Relaxed structures: Pnma SrRuO3(100) on F-43m SiGe(110)

1 cell of SrRuO3(100) on 2 of SiGe(110), with [001] along [001]; the film is strained by −0.3% and −0.7% in the plane and +0.6% along its normal. The learned potential PET-MAD placed the film on the substrate, for up to three pairs of terminations. DFT then relaxed up to 6 Å on each side of the interface, with the rest of the substrate held and the rest of the film rigid, and the same atoms of each slab alone.

The strained slab of Pnma SrRuO3(100) alone (30 O, 10 Ru and 10 Sr atoms), relaxed in r2SCAN+rVV10:
50
Lattice="0 5.5305 0 -7.8213 0 0 0 0 26.88" pbc="T T F"
O -5.649 3.423 6.774
O -1.94 3.424 6.774
Sr -7.705 2.339 7.735
O -7.705 4.928 7.828
Ru -5.723 4.942 7.784
Ru -1.865 4.942 7.784
O -3.794 5.287 7.888
Sr -3.794 2.297 7.995
O -5.939 1.057 9.038
O -1.649 1.057 9.038
O -5.597 3.716 9.543
O -1.991 3.716 9.543
Sr -7.705 5.009 10.437
O -3.794 1.899 10.66
Ru -5.748 2.177 10.67
Ru -1.841 2.177 10.67
O -7.705 2.457 10.731
Sr -3.794 4.934 10.769
O -5.956 0.584 11.875
O -1.632 0.584 11.875
O -5.527 3.34 12.265
O -2.062 3.34 12.265
Sr -7.705 2.107 13.316
Ru -5.749 4.891 13.44
Ru -1.839 4.891 13.44
O -3.794 5.196 13.42
O -7.705 4.585 13.46
Sr -3.794 2.144 13.564
O -5.974 0.903 14.668
O -1.614 0.903 14.668
O -5.525 3.669 14.993
O -2.063 3.669 14.993
Sr -7.705 4.909 16.097
O -3.794 1.82 16.201
Ru -5.749 2.125 16.221
Ru -1.839 2.125 16.221
O -7.705 2.431 16.242
Sr -3.794 4.872 16.346
O -5.974 0.582 17.449
O -1.614 0.582 17.449
O -5.525 3.347 17.774
O -2.063 3.347 17.774
Sr -7.705 2.107 18.878
O -7.705 4.585 19.023
Ru -5.749 4.891 19.003
Ru -1.839 4.891 19.003
O -3.794 5.196 18.982
Sr -3.794 2.144 19.127
O -5.974 0.903 20.23
O -1.614 0.903 20.23

The interface (24 Ge, 4 H, 30 O, 10 Ru, 24 Si and 10 Sr atoms), relaxed in r2SCAN+rVV10:
102
Lattice="0 5.5305 0 -7.8213 0 0 0 0 51.2" pbc="T T F"
H -7.807 0.519 6.585
H -3.897 0.519 6.585
H -5.859 3.64 6.555
H -1.949 3.64 6.555
Si -7.814 1.399 7.793
Si -3.903 1.399 7.793
Ge -5.858 2.748 7.808
Ge -1.948 2.748 7.808
Ge -7.814 0.002 9.728
Ge -3.903 0.002 9.728
Si -5.86 4.153 9.727
Si -1.95 4.153 9.727
Si -7.819 1.384 11.68
Si -3.908 1.384 11.68
Ge -5.862 2.767 11.682
Ge -1.952 2.767 11.682
Ge -3.911 0 13.636
Ge 0 0 13.636
Si -5.866 4.148 13.636
Si -1.955 4.148 13.636
Si -3.911 1.383 15.591
Si 0 1.383 15.591
Ge -5.866 2.765 15.591
Ge -1.955 2.765 15.591
Ge -3.911 0 17.547
Ge 0 0 17.547
Si -5.866 4.148 17.547
Si -1.955 4.148 17.547
Si -3.911 1.383 19.502
Si 0 1.383 19.502
Ge -5.866 2.765 19.502
Ge -1.955 2.765 19.502
Ge -3.911 0 21.457
Ge 0 0 21.457
Si -5.866 4.148 21.457
Si -1.955 4.148 21.457
Si -3.911 1.383 23.413
Si 0 1.383 23.413
Ge -5.866 2.765 23.413
Ge -1.955 2.765 23.413
Ge -7.774 5.488 25.343
Si -5.827 4.093 25.428
Si -1.934 4.146 25.354
Ge -3.897 5.515 25.39
Ge -1.89 2.707 27.249
Si -7.776 1.345 27.276
Si -3.836 1.336 27.383
Ge -5.803 2.687 27.419
Ge -7.728 5.368 29.124
Si -2.018 4.029 29.213
Ge -3.838 5.462 29.325
Si -5.825 4.042 29.423
O -2.508 3.038 30.465
O -7.064 0.744 30.621
Ru -2.769 4.671 31.739
Sr -4.689 1.882 31.834
Ru -6.669 4.63 31.752
O -0.808 4.47 31.922
Sr -0.837 1.905 32.029
O -4.744 4.843 31.997
O -6.511 3.017 33.022
O -2.633 0.512 33.238
O -2.963 3.22 33.202
O -6.893 0.314 33.486
Sr -4.755 4.625 34.513
O -4.75 1.61 34.639
Ru -6.707 1.865 34.611
Ru -2.796 1.893 34.612
O -0.838 2.149 34.645
Sr -0.891 4.666 34.67
O -6.507 3.445 35.837
O -3.03 3.378 35.902
O -2.591 0.601 36.133
O -6.91 0.686 36.214
Sr -4.765 1.89 37.276
O -0.855 4.331 37.38
Ru -6.721 4.637 37.4
Ru -2.81 4.637 37.4
O -4.765 4.942 37.42
Sr -0.855 1.853 37.524
O -6.496 3.093 38.628
O -3.034 3.093 38.628
O -6.945 0.328 38.953
O -2.586 0.328 38.953
Sr -4.765 4.619 40.057
O -4.765 1.566 40.202
Ru -6.721 1.872 40.181
Ru -2.81 1.872 40.181
O -0.855 2.177 40.161
Sr -0.855 4.655 40.305
O -6.496 3.415 41.409
O -3.034 3.415 41.409
O -6.945 0.65 41.734
O -2.586 0.65 41.734
Sr -4.765 1.89 42.838
O -0.855 4.331 42.942
Ru -6.721 4.637 42.962
Ru -2.81 4.637 42.962
O -4.765 4.942 42.983
Sr -0.855 1.853 43.087
O -6.496 3.093 44.19
O -2.586 0.328 44.516

The strained slab of Pnma SrRuO3(100) alone (30 O, 10 Ru and 10 Sr atoms), relaxed in r2SCAN+rVV10:
50
Lattice="0 5.5305 0 -7.8213 0 0 0 0 28" pbc="T T F"
O -2.663 2.915 7.26
O -6.623 0.621 7.362
Ru -2.633 4.405 8.317
Sr -4.554 1.729 8.401
O -0.675 4.362 8.434
Ru -6.554 4.621 8.364
O -4.586 4.674 8.353
Sr -0.679 1.773 8.491
O -6.397 2.941 9.584
O -2.543 0.452 9.694
O -2.828 3.176 9.939
O -6.71 0.215 10.108
Sr -4.629 4.516 11.089
Ru -6.591 1.777 11.231
Ru -2.677 1.766 11.223
O -0.719 2.022 11.182
Sr -0.778 4.555 11.243
O -4.631 1.505 11.257
O -6.406 3.363 12.427
O -2.921 3.22 12.549
O -2.46 0.433 12.687
O -6.811 0.592 12.814
Sr -4.654 1.783 13.876
O -0.744 4.224 13.98
Ru -6.61 4.53 14
Ru -2.699 4.53 14
O -4.654 4.835 14.02
Sr -0.744 1.746 14.124
O -6.385 2.987 15.228
O -2.923 2.987 15.228
O -6.834 0.221 15.553
O -2.474 0.221 15.553
Sr -4.654 4.512 16.657
O -4.654 1.459 16.802
Ru -6.61 1.765 16.781
Ru -2.699 1.765 16.781
O -0.744 2.07 16.761
Sr -0.744 4.548 16.905
O -6.385 3.308 18.009
O -2.923 3.308 18.009
O -6.834 0.543 18.334
O -2.474 0.543 18.334
Sr -4.654 1.783 19.438
O -0.744 4.224 19.542
Ru -6.61 4.53 19.562
Ru -2.699 4.53 19.562
O -4.654 4.835 19.583
Sr -0.744 1.746 19.687
O -6.385 2.987 20.79
O -2.474 0.221 21.116

The interface (24 Ge, 4 H, 30 O, 10 Ru, 24 Si and 10 Sr atoms), relaxed in r2SCAN+rVV10:
102
Lattice="0 5.5305 0 -7.8213 0 0 0 0 51.84" pbc="T T F"
H -7.807 0.519 6.788
H -3.897 0.519 6.788
H -5.859 3.64 6.758
H -1.949 3.64 6.758
Si -7.814 1.399 7.995
Si -3.903 1.399 7.995
Ge -5.858 2.748 8.011
Ge -1.948 2.748 8.011
Ge -7.814 0.002 9.931
Ge -3.903 0.002 9.931
Si -5.86 4.153 9.93
Si -1.95 4.153 9.93
Si -7.819 1.384 11.883
Si -3.908 1.384 11.883
Ge -5.862 2.767 11.885
Ge -1.952 2.767 11.885
Ge -3.911 0 13.839
Ge 0 0 13.839
Si -5.866 4.148 13.839
Si -1.955 4.148 13.839
Si -3.911 1.383 15.794
Si 0 1.383 15.794
Ge -5.866 2.765 15.794
Ge -1.955 2.765 15.794
Ge -3.911 0 17.75
Ge 0 0 17.75
Si -5.866 4.148 17.75
Si -1.955 4.148 17.75
Si -3.911 1.383 19.705
Si 0 1.383 19.705
Ge -5.866 2.765 19.705
Ge -1.955 2.765 19.705
Ge -3.911 0 21.66
Ge 0 0 21.66
Si -5.866 4.148 21.66
Si -1.955 4.148 21.66
Si -3.911 1.383 23.616
Si 0 1.383 23.616
Ge -5.866 2.765 23.616
Ge -1.955 2.765 23.616
Ge -3.905 0.003 25.563
Si -1.958 4.148 25.573
Si -5.864 4.16 25.564
Ge -0.006 5.521 25.551
Si -3.901 1.44 27.475
Si -0.004 1.417 27.46
Ge -5.873 2.762 27.508
Ge -1.943 2.785 27.546
Si -5.896 4.306 29.307
Si -1.941 4.35 29.342
Ge -3.918 0.126 29.415
Ge -0.012 0.193 29.459
O -5.839 3.728 30.916
O -1.953 3.793 30.944
Ru -3.862 4.206 31.412
Ru -0.026 4.164 31.404
Sr -5.842 1.355 31.739
O -3.81 2.548 32.626
O -0.073 2.533 32.605
O -7.458 5.282 32.965
O -4.205 5.292 32.978
Sr -1.928 4.019 33.961
Ru -3.864 1.334 34.125
Ru -0.002 1.324 34.117
O -1.929 0.983 34.194
O -5.847 1.63 34.25
Sr -5.84 4.097 34.398
O -3.617 2.887 35.381
O -0.24 2.886 35.375
O -7.595 0.111 35.714
O -4.087 0.114 35.716
Sr -1.931 1.34 36.809
O -5.842 3.781 36.913
Ru -7.797 4.087 36.933
Ru -3.886 4.087 36.933
O -1.931 4.392 36.953
Sr -5.842 1.303 37.057
O -3.662 2.543 38.161
O -0.2 2.543 38.161
O -7.573 5.309 38.486
O -4.111 5.309 38.486
Sr -1.931 4.068 39.59
O -1.931 1.016 39.734
Ru -7.797 1.321 39.714
Ru -3.886 1.321 39.714
O -5.842 1.627 39.694
Sr -5.842 4.105 39.838
O -3.662 2.865 40.942
O -0.2 2.865 40.942
O -7.573 0.099 41.267
O -4.111 0.099 41.267
Sr -1.931 1.34 42.371
O -5.842 3.781 42.475
Ru -7.797 4.087 42.495
Ru -3.886 4.087 42.495
O -1.931 4.392 42.516
Sr -5.842 1.303 42.62
O -3.662 2.543 43.723
O -0.2 2.543 43.723
O -7.573 5.309 44.049
O -4.111 5.309 44.049
Sr -1.931 4.068 45.152

The strained slab of Pnma SrRuO3(100) alone (30 O, 10 Ru and 10 Sr atoms), relaxed in r2SCAN+rVV10:
50
Lattice="0 5.5305 0 -7.8213 0 0 0 0 26.88" pbc="T T F"
O -5.839 4.082 6.183
O -1.93 4.305 6.346
Ru -3.859 4.285 6.534
Ru -0.002 4.279 6.537
Sr -5.834 1.473 6.876
O -3.84 2.628 7.854
O -0.014 2.633 7.852
O -7.5 5.405 8.082
O -4.176 5.393 8.096
Sr -1.932 4.062 9.11
Ru -7.816 1.376 9.313
Ru -3.863 1.376 9.314
O -1.929 1.058 9.364
O -5.84 1.631 9.398
Sr -5.843 4.146 9.52
O -3.628 2.913 10.572
O -0.23 2.916 10.57
O -7.585 0.125 10.893
O -4.094 0.123 10.892
Sr -1.93 1.368 11.997
O -5.84 3.81 12.101
Ru -7.796 4.115 12.122
Ru -3.885 4.115 12.122
O -1.93 4.42 12.142
Sr -5.84 1.332 12.246
O -3.66 2.572 13.35
O -0.199 2.572 13.35
O -7.571 5.337 13.675
O -4.109 5.337 13.675
Sr -1.93 4.097 14.779
O -1.93 1.044 14.923
Ru -7.796 1.35 14.903
Ru -3.885 1.35 14.903
O -5.84 1.655 14.883
Sr -5.84 4.133 15.027
O -3.66 2.893 16.131
O -0.199 2.893 16.131
O -7.571 0.128 16.456
O -4.109 0.128 16.456
Sr -1.93 1.368 17.56
O -5.84 3.81 17.664
Ru -7.796 4.115 17.684
Ru -3.885 4.115 17.684
O -1.93 4.42 17.704
Sr -5.84 1.332 17.808
O -3.66 2.572 18.912
O -0.199 2.572 18.912
O -7.571 5.337 19.237
O -4.109 5.337 19.237
Sr -1.93 4.097 20.341
